Relaxed structures from a DFT study of an adlayer of NH on Si-terminated tetragonal MoSi2(112)

They can include metastable forms and reference structures, such as a clean host or a free molecule. Learned potentials proposed many of the starting structures, and made any amorphous part.

A slab (H22Mo24N22Si60), relaxed in rev-vdW-DF2 with the first 48 atoms held:
128
Lattice="12.8556 0 0 -3.222 9.6417 0 0 0 25" pbc="T T F"
Si 3.178 3.18 6
Si 9.606 3.18 6
Si -0.039 6.394 6
Si 6.389 6.394 6
Si 3.172 9.608 6
Si 9.6 9.608 6
Si 5.609 2.397 6.673
Si 12.036 2.397 6.673
Si 2.392 5.611 6.673
Si 8.82 5.611 6.673
Si -0.825 8.825 6.673
Si 5.603 8.825 6.673
Mo 1.581 1.583 7.321
Mo 8.009 1.583 7.321
Mo 4.793 4.797 7.321
Mo 11.22 4.797 7.321
Mo 1.576 8.011 7.321
Mo 8.004 8.011 7.321
Si 3.982 0.769 7.968
Si 10.41 0.769 7.968
Si 0.765 3.983 7.968
Si 7.193 3.983 7.968
Si 3.977 7.197 7.968
Si 10.404 7.197 7.968
Si 3.196 3.199 8.641
Si 9.624 3.199 8.641
Si -0.02 6.413 8.641
Si 6.407 6.413 8.641
Si 3.191 9.627 8.641
Si 9.619 9.627 8.641
Mo 5.597 2.385 9.289
Mo 12.024 2.385 9.289
Mo 2.38 5.599 9.289
Mo 8.808 5.599 9.289
Mo -0.836 8.813 9.289
Mo 5.591 8.813 9.289
Si 1.57 1.571 9.937
Si 7.997 1.571 9.937
Si 4.781 4.785 9.937
Si 11.209 4.785 9.937
Si 1.564 7.999 9.937
Si 7.992 7.999 9.937
Si 4 0.787 10.609
Si 10.428 0.787 10.609
Si 0.784 4.001 10.609
Si 7.212 4.001 10.609
Si 3.995 7.215 10.609
Si 10.423 7.215 10.609
Mo 6.408 0.009 11.333
Mo 12.836 0.008 11.333
Mo 3.211 3.278 11.32
Mo 9.638 3.278 11.317
Mo -0.006 6.366 11.284
Mo 6.422 6.366 11.284
Si -0.809 8.69 11.88
Si 5.619 8.69 11.879
Si 2.33 5.612 12.026
Si 8.758 5.612 12.026
Si 5.538 2.332 12.065
Si 11.965 2.332 12.065
Si 1.635 1.716 12.379
Si 8.064 1.717 12.379
Si 4.811 4.818 12.385
Si 11.239 4.818 12.385
Si 1.561 7.959 12.719
Si 7.988 7.959 12.719
Mo 3.85 0.738 13.067
Mo 10.278 0.739 13.068
Mo 4.011 7.129 13.271
Mo 10.439 7.129 13.272
Mo 0.734 3.999 13.42
Mo 7.163 3.999 13.423
Si -2.641 9.471 13.768
Si 3.787 9.471 13.767
N -1.475 5.202 14.122
N 4.958 5.202 14.122
Si 2.896 3.269 14.247
Si 9.32 3.27 14.259
N 1.065 8.625 14.336
N 7.492 8.624 14.336
N 2.124 0.484 14.396
N 8.551 0.484 14.394
Si 5.713 2.039 14.624
Si 12.138 2.037 14.622
Si -0.144 6.178 14.724
Si 6.286 6.181 14.723
N 4.013 2.064 14.839
N 10.438 2.065 14.842
H 4.418 4.76 14.889
H 10.842 4.761 14.891
H 1.882 8.991 14.881
H 8.309 8.989 14.881
H 1.886 1.299 14.977
H 8.313 1.299 14.976
N -1.133 7.549 15.124
N 5.293 7.55 15.124
N 6.197 0.483 15.224
N 12.624 0.482 15.225
N 2.956 6.831 15.188
N 9.384 6.833 15.19
N 0.212 3.235 15.289
N 6.641 3.235 15.294
Si 2.005 5.465 15.418
Si 8.432 5.467 15.422
Si -0.247 8.982 15.441
Si 6.18 8.983 15.441
H 2.511 7.652 15.595
H 8.941 7.654 15.598
H -1.958 7.218 15.7
H 4.469 7.218 15.701
H 10.174 1.547 15.763
H 3.747 1.55 15.76
N 2.934 4.099 15.808
N 9.361 4.101 15.818
H 6.811 0.51 16.05
H 0.382 0.51 16.05
H 0.398 3.62 16.211
H 6.822 3.625 16.215
N 0.559 5.826 16.296
N 6.986 5.83 16.297
H 3.587 3.947 16.581
H 10.015 3.952 16.591
N 3.205 0.19 16.817
N 9.633 0.192 16.816
H 0.466 6.451 17.1
H 6.891 6.456 17.1
H 0.477 9.527 17.653
H 6.906 9.528 17.651

A slab (H22Mo24N22Si60), relaxed in rev-vdW-DF2 with the first 48 atoms held:
128
Lattice="12.8556 0 0 -3.222 9.6417 0 0 0 25" pbc="T T F"
Si 3.178 3.18 6
Si 9.606 3.18 6
Si -0.039 6.394 6
Si 6.389 6.394 6
Si 3.172 9.608 6
Si 9.6 9.608 6
Si 5.609 2.397 6.673
Si 12.036 2.397 6.673
Si 2.392 5.611 6.673
Si 8.82 5.611 6.673
Si -0.825 8.825 6.673
Si 5.603 8.825 6.673
Mo 1.581 1.583 7.321
Mo 8.009 1.583 7.321
Mo 4.793 4.797 7.321
Mo 11.22 4.797 7.321
Mo 1.576 8.011 7.321
Mo 8.004 8.011 7.321
Si 3.982 0.769 7.968
Si 10.41 0.769 7.968
Si 0.765 3.983 7.968
Si 7.193 3.983 7.968
Si 3.977 7.197 7.968
Si 10.404 7.197 7.968
Si 3.196 3.199 8.641
Si 9.624 3.199 8.641
Si -0.02 6.413 8.641
Si 6.407 6.413 8.641
Si 3.191 9.627 8.641
Si 9.619 9.627 8.641
Mo 5.597 2.385 9.289
Mo 12.024 2.385 9.289
Mo 2.38 5.599 9.289
Mo 8.808 5.599 9.289
Mo -0.836 8.813 9.289
Mo 5.591 8.813 9.289
Si 1.57 1.571 9.937
Si 7.997 1.571 9.937
Si 4.781 4.785 9.937
Si 11.209 4.785 9.937
Si 1.564 7.999 9.937
Si 7.992 7.999 9.937
Si 4 0.787 10.609
Si 10.428 0.787 10.609
Si 0.784 4.001 10.609
Si 7.212 4.001 10.609
Si 3.995 7.215 10.609
Si 10.423 7.215 10.609
Mo -0.01 6.374 11.236
Mo -0.006 0.019 11.33
Mo 6.42 0.007 11.29
Mo 3.201 3.263 11.341
Mo 9.642 3.296 11.357
Mo 6.429 6.377 11.375
Si -0.821 8.715 11.872
Si 5.596 8.738 11.863
Si 2.307 5.62 12.019
Si 8.783 5.625 12.006
Si 5.526 2.307 12.066
Si 11.945 2.342 12.065
Si 1.621 1.721 12.4
Si 8.055 1.697 12.415
Si -1.582 4.846 12.435
Si 4.805 4.782 12.422
Si 1.552 8.011 12.539
Si 7.98 8.024 12.748
Mo 10.265 0.742 13.046
Mo 3.871 0.677 13.084
Mo 3.942 7.174 13.24
Mo 10.433 7.178 13.278
Mo 7.152 3.933 13.39
Mo 0.724 3.982 13.402
Si -2.672 9.517 13.778
Si 3.617 9.49 13.758
N 5.202 5.059 14.135
N -1.166 5.366 14.136
Si 2.95 3.374 14.236
Si 9.412 3.361 14.165
N 2.116 0.6 14.35
N 8.444 0.58 14.307
Si 6.317 6.392 14.447
N 0.829 8.382 14.443
N 7.439 8.695 14.388
Si 5.768 2.048 14.704
Si -0.667 2.147 14.668
Si -0.129 6.743 14.687
N 4.063 2.141 14.778
N 10.475 2.099 14.766
H 8.223 1.39 14.911
H 1.873 1.459 14.864
H -1.606 4.894 14.947
N 2.862 6.742 14.927
H 4.847 4.617 14.994
N 9.282 6.751 14.961
N 5.172 7.632 15.04
H 1.715 8.323 14.959
H 8.242 9.052 14.962
N 12.626 0.553 15.235
N 6.077 0.419 15.251
Si 1.892 5.389 15.273
Si 8.349 5.38 15.273
N -1.397 7.8 15.31
N 6.727 3.198 15.41
Si 6.053 9.082 15.395
N 0.147 3.378 15.467
H 8.925 7.555 15.474
Si -0.375 9.185 15.568
H 3.761 1.704 15.724
H 10.164 1.66 15.687
N 2.865 4.103 15.85
N 9.391 4.124 15.764
H 4.666 7.204 15.822
H 2.951 7.335 15.764
H -2.085 7.389 15.949
H 6.721 0.386 16.061
H 0.389 0.559 16.06
H 0.887 3.179 16.148
N 6.941 5.973 16.071
H 7.41 3.123 16.163
N 0.636 6.173 16.181
H 10.111 4.089 16.489
H 3.552 4.073 16.608
H -0.002 5.544 16.684
N 9.403 0.254 16.798
H 7.018 6.724 16.766
N 3.093 0.496 16.863
H 3.541 0.19 17.724
H 6.616 9.581 17.662

A slab (H22Mo24N22Si60), relaxed in rev-vdW-DF2 with the first 48 atoms held:
128
Lattice="12.8556 0 0 -3.222 9.6417 0 0 0 25" pbc="T T F"
Si 3.178 3.18 6
Si 9.606 3.18 6
Si -0.039 6.394 6
Si 6.389 6.394 6
Si 3.172 9.608 6
Si 9.6 9.608 6
Si 5.609 2.397 6.673
Si 12.036 2.397 6.673
Si 2.392 5.611 6.673
Si 8.82 5.611 6.673
Si -0.825 8.825 6.673
Si 5.603 8.825 6.673
Mo 1.581 1.583 7.321
Mo 8.009 1.583 7.321
Mo 4.793 4.797 7.321
Mo 11.22 4.797 7.321
Mo 1.576 8.011 7.321
Mo 8.004 8.011 7.321
Si 3.982 0.769 7.968
Si 10.41 0.769 7.968
Si 0.765 3.983 7.968
Si 7.193 3.983 7.968
Si 3.977 7.197 7.968
Si 10.404 7.197 7.968
Si 3.196 3.199 8.641
Si 9.624 3.199 8.641
Si -0.02 6.413 8.641
Si 6.407 6.413 8.641
Si 3.191 9.627 8.641
Si 9.619 9.627 8.641
Mo 5.597 2.385 9.289
Mo 12.024 2.385 9.289
Mo 2.38 5.599 9.289
Mo 8.808 5.599 9.289
Mo -0.836 8.813 9.289
Mo 5.591 8.813 9.289
Si 1.57 1.571 9.937
Si 7.997 1.571 9.937
Si 4.781 4.785 9.937
Si 11.209 4.785 9.937
Si 1.564 7.999 9.937
Si 7.992 7.999 9.937
Si 4 0.787 10.609
Si 10.428 0.787 10.609
Si 0.784 4.001 10.609
Si 7.212 4.001 10.609
Si 3.995 7.215 10.609
Si 10.423 7.215 10.609
Mo 3.189 3.208 11.196
Mo 9.619 3.257 11.217
Mo 0.008 6.357 11.22
Mo 6.388 0.047 11.3
Mo 6.399 6.377 11.254
Mo 9.603 9.616 11.343
Si -0.707 8.656 11.9
Si 5.619 8.708 11.903
Si 11.92 2.31 12.008
Si 5.551 2.399 11.99
Si 2.343 5.593 11.955
Si 8.761 5.63 12.054
Si 1.618 1.748 12.438
Si 8.07 1.766 12.412
Si 11.228 4.801 12.351
Si 4.889 4.745 12.489
Si 1.595 7.989 12.683
Si 8.032 7.986 12.685
Mo 10.236 0.756 13.125
Mo 3.925 0.847 13.155
Mo 3.986 7.231 13.194
Mo 0.643 3.996 13.296
Mo -2.245 7.077 13.289
Mo 7.287 4.013 13.376
Si 3.72 9.599 13.757
Si -2.075 9.452 13.854
N -1.308 4.968 14.085
N 4.364 5.328 14.082
N 7.506 8.583 14.301
Si -0.541 1.998 14.479
Si 5.345 2.515 14.488
H 3.437 5.138 14.489
N 8.466 0.395 14.605
Si 9.259 3.166 14.614
N 5.709 0.796 14.746
N 3.663 2.441 14.675
N 1.536 7.452 14.659
N 2.661 0.089 14.848
Si 0.352 5.896 14.806
H 8.349 8.929 14.805
H 11.007 4.553 14.857
N 0.03 0.449 15.048
N 10.63 2.07 14.971
Si 2.336 3.446 14.956
Si 5.907 5.596 15.038
N -0.816 7.186 15.103
H 2.478 7.473 15.091
N 9.534 6.807 15.178
N 5.161 7.338 15.161
H 2.755 0.998 15.331
H 8.278 1.152 15.282
N 0.643 2.971 15.399
N 6.074 3.78 15.412
Si 8.442 5.514 15.375
Si 6.178 8.764 15.445
Si 0.298 8.424 15.503
H -1.709 6.933 15.613
H 9.193 7.657 15.633
H 5.477 0.425 15.682
H 10.441 1.445 15.823
H 4.481 7.264 15.941
H 0.437 0.539 15.985
N 9.283 4.119 16.047
H 0.288 3.644 16.102
H 6.711 3.582 16.191
N 2.862 4.3 16.432
N 7.066 5.916 16.356
N 0.48 5.494 16.614
H 3.841 4.125 16.672
N 6.6 9.515 16.84
H 9.851 4.066 16.898
H 7.028 6.79 16.884
N 0.948 8.859 17.022
H -0.216 6.02 17.146
Si 2.021 5.433 17.35
H 1.571 8.22 17.53
H 0.488 9.528 17.635
H 7.02 9.115 17.674
N 2.799 6.383 18.383
H 2.414 6.896 19.171

A slab (H22Mo24N22Si60), relaxed in rev-vdW-DF2 with the first 48 atoms held:
128
Lattice="12.8556 0 0 -3.222 9.6417 0 0 0 25" pbc="T T F"
Si 3.178 3.18 6
Si 9.606 3.18 6
Si -0.039 6.394 6
Si 6.389 6.394 6
Si 3.172 9.608 6
Si 9.6 9.608 6
Si 5.609 2.397 6.673
Si 12.036 2.397 6.673
Si 2.392 5.611 6.673
Si 8.82 5.611 6.673
Si -0.825 8.825 6.673
Si 5.603 8.825 6.673
Mo 1.581 1.583 7.321
Mo 8.009 1.583 7.321
Mo 4.793 4.797 7.321
Mo 11.22 4.797 7.321
Mo 1.576 8.011 7.321
Mo 8.004 8.011 7.321
Si 3.982 0.769 7.968
Si 10.41 0.769 7.968
Si 0.765 3.983 7.968
Si 7.193 3.983 7.968
Si 3.977 7.197 7.968
Si 10.404 7.197 7.968
Si 3.196 3.199 8.641
Si 9.624 3.199 8.641
Si -0.02 6.413 8.641
Si 6.407 6.413 8.641
Si 3.191 9.627 8.641
Si 9.619 9.627 8.641
Mo 5.597 2.385 9.289
Mo 12.024 2.385 9.289
Mo 2.38 5.599 9.289
Mo 8.808 5.599 9.289
Mo -0.836 8.813 9.289
Mo 5.591 8.813 9.289
Si 1.57 1.571 9.937
Si 7.997 1.571 9.937
Si 4.781 4.785 9.937
Si 11.209 4.785 9.937
Si 1.564 7.999 9.937
Si 7.992 7.999 9.937
Si 4 0.787 10.609
Si 10.428 0.787 10.609
Si 0.784 4.001 10.609
Si 7.212 4.001 10.609
Si 3.995 7.215 10.609
Si 10.423 7.215 10.609
Mo 9.616 3.208 11.196
Mo 3.191 3.257 11.217
Mo 6.436 6.357 11.219
Mo 12.816 0.047 11.3
Mo -0.028 6.377 11.254
Mo 3.175 9.616 11.343
Si -0.809 8.708 11.903
Si 5.721 8.656 11.9
Si 5.493 2.31 12.007
Si 11.979 2.399 11.991
Si 8.771 5.593 11.955
Si 2.333 5.63 12.053
Si 8.046 1.748 12.438
Si 1.642 1.766 12.412
Si 4.8 4.801 12.351
Si -1.539 4.745 12.489
Si 1.604 7.985 12.685
Si 8.023 7.988 12.685
Mo 3.808 0.756 13.125
Mo 10.353 0.847 13.155
Mo 10.414 7.231 13.194
Mo 7.071 3.996 13.295
Mo 4.182 7.077 13.289
Mo 0.859 4.013 13.375
Si -2.708 9.598 13.758
Si 4.354 9.452 13.854
N 5.121 4.968 14.085
N 10.792 5.328 14.082
N 1.078 8.583 14.301
Si 5.888 1.996 14.479
Si 11.773 2.515 14.489
H 9.865 5.14 14.49
N 2.038 0.395 14.605
Si 2.831 3.165 14.612
N 12.136 0.796 14.746
N 10.091 2.441 14.675
N 7.963 7.451 14.66
N 9.09 0.089 14.849
Si 6.777 5.895 14.806
H 1.922 8.93 14.805
H 4.58 4.552 14.857
N 6.458 0.448 15.048
N 4.203 2.07 14.97
Si 8.763 3.447 14.955
Si -0.52 5.596 15.037
N 5.611 7.186 15.104
H 8.905 7.471 15.091
N 3.106 6.807 15.177
N -1.267 7.338 15.16
H 9.184 0.998 15.331
H 1.85 1.152 15.282
N 7.072 2.97 15.397
N -0.353 3.78 15.412
Si 2.014 5.514 15.375
Si -0.25 8.765 15.445
Si 6.726 8.423 15.504
H 4.717 6.934 15.613
H 2.764 7.657 15.633
H 11.904 0.424 15.682
H 4.014 1.445 15.822
H -1.947 7.264 15.94
H 6.865 0.539 15.985
N 2.855 4.118 16.047
H 6.715 3.643 16.1
H 0.283 3.582 16.191
N 9.289 4.302 16.432
N 0.639 5.916 16.356
N 6.903 5.491 16.614
H 10.268 4.129 16.672
N 0.172 9.516 16.84
H 3.424 4.065 16.897
H 0.601 6.79 16.883
N 7.376 8.858 17.023
H 6.207 6.017 17.146
Si 8.442 5.428 17.354
H 7.999 8.218 17.532
H 6.915 9.525 17.637
H 0.591 9.115 17.674
N 9.217 6.37 18.396
H 8.82 6.887 19.177

A slab (H24Mo24N24Si60), relaxed in rev-vdW-DF2 with the first 48 atoms held:
132
Lattice="12.8556 0 0 -3.222 9.6417 0 0 0 25" pbc="T T F"
Si 3.178 3.18 6
Si 9.606 3.18 6
Si -0.039 6.394 6
Si 6.389 6.394 6
Si 3.172 9.608 6
Si 9.6 9.608 6
Si 5.609 2.397 6.673
Si 12.036 2.397 6.673
Si 2.392 5.611 6.673
Si 8.82 5.611 6.673
Si -0.825 8.825 6.673
Si 5.603 8.825 6.673
Mo 1.581 1.583 7.321
Mo 8.009 1.583 7.321
Mo 4.793 4.797 7.321
Mo 11.22 4.797 7.321
Mo 1.576 8.011 7.321
Mo 8.004 8.011 7.321
Si 3.982 0.769 7.968
Si 10.41 0.769 7.968
Si 0.765 3.983 7.968
Si 7.193 3.983 7.968
Si 3.977 7.197 7.968
Si 10.404 7.197 7.968
Si 3.196 3.199 8.641
Si 9.624 3.199 8.641
Si -0.02 6.413 8.641
Si 6.407 6.413 8.641
Si 3.191 9.627 8.641
Si 9.619 9.627 8.641
Mo 5.597 2.385 9.289
Mo 12.024 2.385 9.289
Mo 2.38 5.599 9.289
Mo 8.808 5.599 9.289
Mo -0.836 8.813 9.289
Mo 5.591 8.813 9.289
Si 1.57 1.571 9.937
Si 7.997 1.571 9.937
Si 4.781 4.785 9.937
Si 11.209 4.785 9.937
Si 1.564 7.999 9.937
Si 7.992 7.999 9.937
Si 4 0.787 10.609
Si 10.428 0.787 10.609
Si 0.784 4.001 10.609
Si 7.212 4.001 10.609
Si 3.995 7.215 10.609
Si 10.423 7.215 10.609
Mo 3.166 3.208 11.189
Mo 9.627 3.182 11.24
Mo -0.009 6.403 11.186
Mo 6.391 6.411 11.249
Mo 3.187 9.619 11.234
Mo 9.619 9.612 11.239
Si 12.005 2.41 11.8
Si 2.39 5.531 11.84
Si 5.572 8.788 11.923
Si 5.522 2.334 11.983
Si 8.821 5.492 12.031
Si -0.917 8.735 12.046
Si 1.522 1.701 12.349
Si -1.487 4.878 12.509
Si 1.429 8.217 12.456
Si 7.913 1.752 12.558
Si 4.805 4.843 12.564
Si 7.998 8.13 12.631
Mo 3.793 0.869 13.215
Mo 0.741 3.839 13.225
Mo 10.679 0.872 13.302
Mo 7.138 4.084 13.294
Mo -2.275 7.093 13.357
Mo 3.932 7.411 13.355
N 8.714 0.939 13.897
N 1.775 7.325 13.988
N 1.587 1.45 14.124
H 11.043 3.196 14.091
N 8.521 7.46 14.135
N 4.958 4.026 14.185
Si 2.215 5.637 14.207
N 11.796 2.568 14.424
Si 0.109 0.461 14.589
Si 8.514 5.915 14.749
Si 5.494 0.552 14.81
H 1.869 2.095 14.879
H 8.658 2.304 14.864
Si 4.223 2.651 14.909
H 1.775 7.837 14.875
Si -0.559 8.182 14.914
Si 5.386 9.121 14.907
H 4.883 4.665 14.977
N 6.764 5.544 15.044
Si -0.79 5.695 15.051
Si 5.422 6.674 15.072
N -2.229 8.636 15.083
N 3.586 9.058 15.059
N 8.312 3.221 15.244
N 0.945 4.9 15.194
N 3.664 6.085 15.243
N 7.13 9.462 15.178
H 7.69 8.596 15.29
N 0.651 9.422 15.3
H 7.462 2.936 15.776
H 6.674 4.889 15.829
N 5.541 1.91 15.907
H -2.684 8.145 15.861
H 3.381 8.498 15.895
H 3.444 0.384 16.016
H 10.577 0.395 15.998
N 11.263 4.445 16.049
H 3.278 6.595 16.056
N -0.313 0.988 16.227
N 3.034 3.151 16.174
N -0.425 6.997 16.183
Si 11.909 2.629 16.28
Si 9.556 3.94 16.318
N 5.55 7.831 16.335
N 8.961 5.561 16.517
Si 1.642 4.141 16.619
H 0.377 6.945 16.817
H 5.627 1.848 16.926
H 0.256 0.62 16.989
H 3.318 2.661 17.032
H -1.446 4.86 16.988
N 10.297 2.604 17.135
H 8.136 5.763 17.089
H 4.998 7.814 17.196
N 0.338 3.31 17.343
H 9.823 1.774 17.489
N 2.217 5.322 17.772
H 3.213 5.374 17.973
H 0.631 2.636 18.056
H 1.668 5.438 18.622

A slab (H24Mo24N24Si60), relaxed in rev-vdW-DF2 with the first 48 atoms held:
132
Lattice="12.8556 0 0 -3.222 9.6417 0 0 0 25" pbc="T T F"
Si 3.178 3.18 6
Si 9.606 3.18 6
Si -0.039 6.394 6
Si 6.389 6.394 6
Si 3.172 9.608 6
Si 9.6 9.608 6
Si 5.609 2.397 6.673
Si 12.036 2.397 6.673
Si 2.392 5.611 6.673
Si 8.82 5.611 6.673
Si -0.825 8.825 6.673
Si 5.603 8.825 6.673
Mo 1.581 1.583 7.321
Mo 8.009 1.583 7.321
Mo 4.793 4.797 7.321
Mo 11.22 4.797 7.321
Mo 1.576 8.011 7.321
Mo 8.004 8.011 7.321
Si 3.982 0.769 7.968
Si 10.41 0.769 7.968
Si 0.765 3.983 7.968
Si 7.193 3.983 7.968
Si 3.977 7.197 7.968
Si 10.404 7.197 7.968
Si 3.196 3.199 8.641
Si 9.624 3.199 8.641
Si -0.02 6.413 8.641
Si 6.407 6.413 8.641
Si 3.191 9.627 8.641
Si 9.619 9.627 8.641
Mo 5.597 2.385 9.289
Mo 12.024 2.385 9.289
Mo 2.38 5.599 9.289
Mo 8.808 5.599 9.289
Mo -0.836 8.813 9.289
Mo 5.591 8.813 9.289
Si 1.57 1.571 9.937
Si 7.997 1.571 9.937
Si 4.781 4.785 9.937
Si 11.209 4.785 9.937
Si 1.564 7.999 9.937
Si 7.992 7.999 9.937
Si 4 0.787 10.609
Si 10.428 0.787 10.609
Si 0.784 4.001 10.609
Si 7.212 4.001 10.609
Si 3.995 7.215 10.609
Si 10.423 7.215 10.609
Mo 3.178 3.176 11.239
Mo 9.605 3.175 11.239
Mo -0.039 6.389 11.239
Mo 6.389 6.389 11.239
Mo 3.172 9.603 11.239
Mo 9.601 9.603 11.239
Si 5.567 2.338 11.882
Si 11.995 2.337 11.882
Si 2.35 5.552 11.882
Si 8.778 5.552 11.882
Si -0.866 8.766 11.882
Si 5.561 8.766 11.882
Si 1.518 1.686 12.507
Si 7.945 1.685 12.506
Si 4.729 4.899 12.507
Si 11.156 4.899 12.507
Si 1.511 8.114 12.507
Si 7.94 8.113 12.506
Mo 4.058 0.904 13.374
Mo 10.484 0.902 13.374
Mo 0.841 4.117 13.374
Mo 7.268 4.117 13.374
Mo -2.376 7.331 13.374
Mo 4.051 7.332 13.374
N 1.97 0.81 14.022
N 8.396 0.811 14.023
N -1.247 4.024 14.022
N 5.181 4.024 14.023
N 1.964 7.238 14.023
N 8.393 7.238 14.022
H 1.688 1.41 14.815
H 8.109 1.412 14.814
Si 5.46 2.452 14.822
Si 11.888 2.45 14.82
H -1.531 4.623 14.815
H 4.896 4.625 14.815
Si 2.244 5.664 14.82
Si 8.671 5.665 14.821
H 1.68 7.837 14.816
H 8.107 7.838 14.814
Si -0.973 8.878 14.821
Si 5.454 8.88 14.822
Si 5.634 0.167 15.032
Si 12.061 0.166 15.032
Si 2.417 3.38 15.033
Si 8.846 3.381 15.031
Si -0.799 6.594 15.032
Si 5.629 6.596 15.032
N 3.72 2.309 15.165
N 10.147 2.308 15.163
N 0.729 2.858 15.232
N 7.158 2.858 15.232
N 0.503 5.522 15.163
N 6.931 5.523 15.164
N 3.941 6.072 15.231
N 10.369 6.072 15.232
N -2.714 8.736 15.164
N 3.714 8.736 15.164
N 0.724 9.287 15.231
N 7.152 9.285 15.232
H 3.656 1.812 16.064
H 10.081 1.807 16.06
H 0.438 5.022 16.062
H 6.865 5.024 16.062
H 3.649 8.237 16.062
H 10.077 8.238 16.063
H 3.816 0.098 16.155
H 10.248 0.093 16.159
H 0.601 3.309 16.157
H 7.03 3.309 16.157
H 3.812 6.524 16.156
H 10.241 6.524 16.157
N 5.613 1.266 16.375
N 12.04 1.266 16.376
N 2.396 4.48 16.376
N 8.824 4.481 16.375
N -0.82 7.694 16.375
N 5.606 7.694 16.377
H 0.073 1.345 16.874
H 6.502 1.348 16.871
H 3.284 4.56 16.873
H 9.713 4.562 16.872
H 0.069 7.776 16.872
H 6.495 7.774 16.874

A slab (H24Mo24N24Si60), relaxed in rev-vdW-DF2 with the first 48 atoms held:
132
Lattice="12.8556 0 0 -3.222 9.6417 0 0 0 25" pbc="T T F"
Si 3.178 3.18 6
Si 9.606 3.18 6
Si -0.039 6.394 6
Si 6.389 6.394 6
Si 3.172 9.608 6
Si 9.6 9.608 6
Si 5.609 2.397 6.673
Si 12.036 2.397 6.673
Si 2.392 5.611 6.673
Si 8.82 5.611 6.673
Si -0.825 8.825 6.673
Si 5.603 8.825 6.673
Mo 1.581 1.583 7.321
Mo 8.009 1.583 7.321
Mo 4.793 4.797 7.321
Mo 11.22 4.797 7.321
Mo 1.576 8.011 7.321
Mo 8.004 8.011 7.321
Si 3.982 0.769 7.968
Si 10.41 0.769 7.968
Si 0.765 3.983 7.968
Si 7.193 3.983 7.968
Si 3.977 7.197 7.968
Si 10.404 7.197 7.968
Si 3.196 3.199 8.641
Si 9.624 3.199 8.641
Si -0.02 6.413 8.641
Si 6.407 6.413 8.641
Si 3.191 9.627 8.641
Si 9.619 9.627 8.641
Mo 5.597 2.385 9.289
Mo 12.024 2.385 9.289
Mo 2.38 5.599 9.289
Mo 8.808 5.599 9.289
Mo -0.836 8.813 9.289
Mo 5.591 8.813 9.289
Si 1.57 1.571 9.937
Si 7.997 1.571 9.937
Si 4.781 4.785 9.937
Si 11.209 4.785 9.937
Si 1.564 7.999 9.937
Si 7.992 7.999 9.937
Si 4 0.787 10.609
Si 10.428 0.787 10.609
Si 0.784 4.001 10.609
Si 7.212 4.001 10.609
Si 3.995 7.215 10.609
Si 10.423 7.215 10.609
Mo 3.177 3.175 11.238
Mo 9.605 3.175 11.238
Mo -0.04 6.389 11.238
Mo 6.388 6.389 11.238
Mo 3.171 9.603 11.238
Mo 9.599 9.603 11.238
Si 5.57 2.342 11.884
Si 11.998 2.342 11.884
Si 2.353 5.556 11.884
Si 8.781 5.556 11.884
Si -0.863 8.77 11.884
Si 5.564 8.77 11.884
Si 1.526 1.674 12.505
Si 7.954 1.673 12.505
Si 4.737 4.888 12.505
Si 11.165 4.888 12.505
Si 1.521 8.101 12.505
Si 7.948 8.101 12.505
Mo 4.058 0.905 13.368
Mo 10.485 0.905 13.369
Mo 0.841 4.119 13.369
Mo 7.269 4.119 13.369
Mo -2.375 7.333 13.369
Mo 4.053 7.333 13.37
N 1.968 0.807 14.034
N 8.396 0.806 14.034
N -1.249 4.021 14.034
N 5.179 4.021 14.034
N 1.962 7.234 14.034
N 8.39 7.234 14.034
H 1.661 1.434 14.803
H 8.089 1.434 14.803
Si 5.446 2.47 14.843
Si 11.874 2.47 14.843
H 4.873 4.648 14.803
H 11.3 4.648 14.803
Si 2.229 5.684 14.844
Si 8.657 5.684 14.844
H 1.655 7.861 14.803
H 8.083 7.861 14.803
Si -0.988 8.898 14.844
Si 5.44 8.898 14.844
Si 5.65 0.213 15.066
Si 12.077 0.213 15.066
N 3.7 2.3 15.145
N 10.128 2.3 15.145
Si 2.433 3.427 15.067
Si 8.861 3.427 15.067
N 0.483 5.514 15.146
N 6.911 5.514 15.145
Si -0.783 6.641 15.068
Si 5.645 6.641 15.068
N -2.733 8.728 15.145
N 3.694 8.729 15.146
N 0.761 2.844 15.204
N 7.189 2.844 15.204
N 3.973 6.058 15.204
N 10.4 6.058 15.204
N 0.756 9.271 15.204
N 7.184 9.271 15.204
H 3.524 1.706 15.962
H 9.952 1.707 15.963
H 0.309 4.923 15.965
H 6.736 4.922 15.964
H 3.52 8.138 15.966
H 9.947 8.137 15.965
H 0.576 3.11 16.19
H 7.005 3.109 16.19
H 3.787 6.326 16.19
H 10.215 6.324 16.19
H 0.572 9.534 16.191
H 7 9.534 16.191
N 5.741 1.335 16.396
N 12.169 1.335 16.396
N 2.525 4.549 16.397
N 8.953 4.549 16.397
N -0.692 7.763 16.397
N 5.737 7.763 16.398
H 5.02 1.267 17.124
H 11.449 1.266 17.124
H 1.805 4.481 17.125
H 8.232 4.481 17.125
H -1.412 7.695 17.125
H 5.016 7.696 17.126
